Relaxed structures: P63/mmc Ti2AlN(0001) on P63/mmc Ti(0001)

1 cell of Ti2AlN(0001) on 1 of Ti(0001), with [1-210] along [11-20]; the film is strained by −1.5% and −1.5% in the plane and +1.0% along its normal. The learned potential PET-MAD placed the film on the substrate, for up to three pairs of terminations. DFT then relaxed up to 6 Å on each side of the interface, with the rest of the substrate held and the rest of the film rigid, and the same atoms of each slab alone.

The interface (2 Al, 2 N and 9 Ti atoms), relaxed in r2SCAN+rVV10:
13
Lattice="2.93 0 0 -1.465 2.5375 0 0 0 36" pbc="T T F"
Ti 1.456 0.847 6.54
Ti 0 1.69 8.711
Ti 1.465 0.846 11.071
Ti -0.025 1.707 13.358
Ti 1.435 0.866 15.669
Ti 0.026 1.681 18.059
N -1.44 2.528 19.265
Ti 1.488 0.837 20.432
Al 0.023 1.683 22.674
Ti 1.488 0.837 24.892
N -1.443 2.529 26.073
Ti 0.024 1.683 27.256
Al 1.492 0.837 29.493

The slab of P63/mmc Ti(0001) alone (5 Ti atoms), relaxed in r2SCAN+rVV10:
5
Lattice="2.93 0 0 -1.465 2.5375 0 0 0 22.4" pbc="T T F"
Ti 1.456 0.847 6.672
Ti 0 1.69 8.843
Ti 1.465 0.846 11.203
Ti -0.011 1.695 13.559
Ti 1.44 0.855 15.713

The strained slab of P63/mmc Ti2AlN(0001) alone (2 Al, 2 N and 4 Ti atoms), relaxed in r2SCAN+rVV10:
8
Lattice="2.93 0 0 -1.465 2.5375 0 0 0 25.6" pbc="T T F"
Ti 0.003 1.695 7.1
N -0.004 0.008 8.254
Ti 1.457 0.856 9.43
Al -0.002 1.698 11.682
Ti 1.463 0.852 13.9
N -0.003 0.007 15.081
Ti -0.001 1.698 16.263
Al 1.466 0.852 18.501

The interface (2 Al, 2 N and 9 Ti atoms), relaxed in r2SCAN+rVV10:
13
Lattice="2.93 0 0 -1.465 2.5375 0 0 0 35.84" pbc="T T F"
Ti 1.456 0.847 6.532
Ti 0 1.69 8.703
Ti 1.465 0.846 11.062
Ti -0.006 1.688 13.373
Ti 1.464 0.833 15.622
Al 1.46 2.525 17.925
Ti 1.46 0.832 20.174
N -0.009 1.679 21.344
Ti 1.452 2.527 22.533
Al 1.454 0.834 24.77
Ti 1.456 2.524 26.996
N -0.01 1.679 28.173
Ti 1.455 0.83 29.352

The strained slab of P63/mmc Ti2AlN(0001) alone (2 Al, 2 N and 4 Ti atoms), relaxed in r2SCAN+rVV10:
8
Lattice="2.93 0 0 -1.465 2.5375 0 0 0 25.6" pbc="T T F"
Al 1.46 2.514 7.077
Ti 1.454 0.825 9.312
N -0.011 1.671 10.508
Ti 1.455 2.515 11.685
Al 1.452 0.824 13.918
Ti 1.454 2.514 16.145
N -0.012 1.67 17.322
Ti 1.453 0.821 18.501
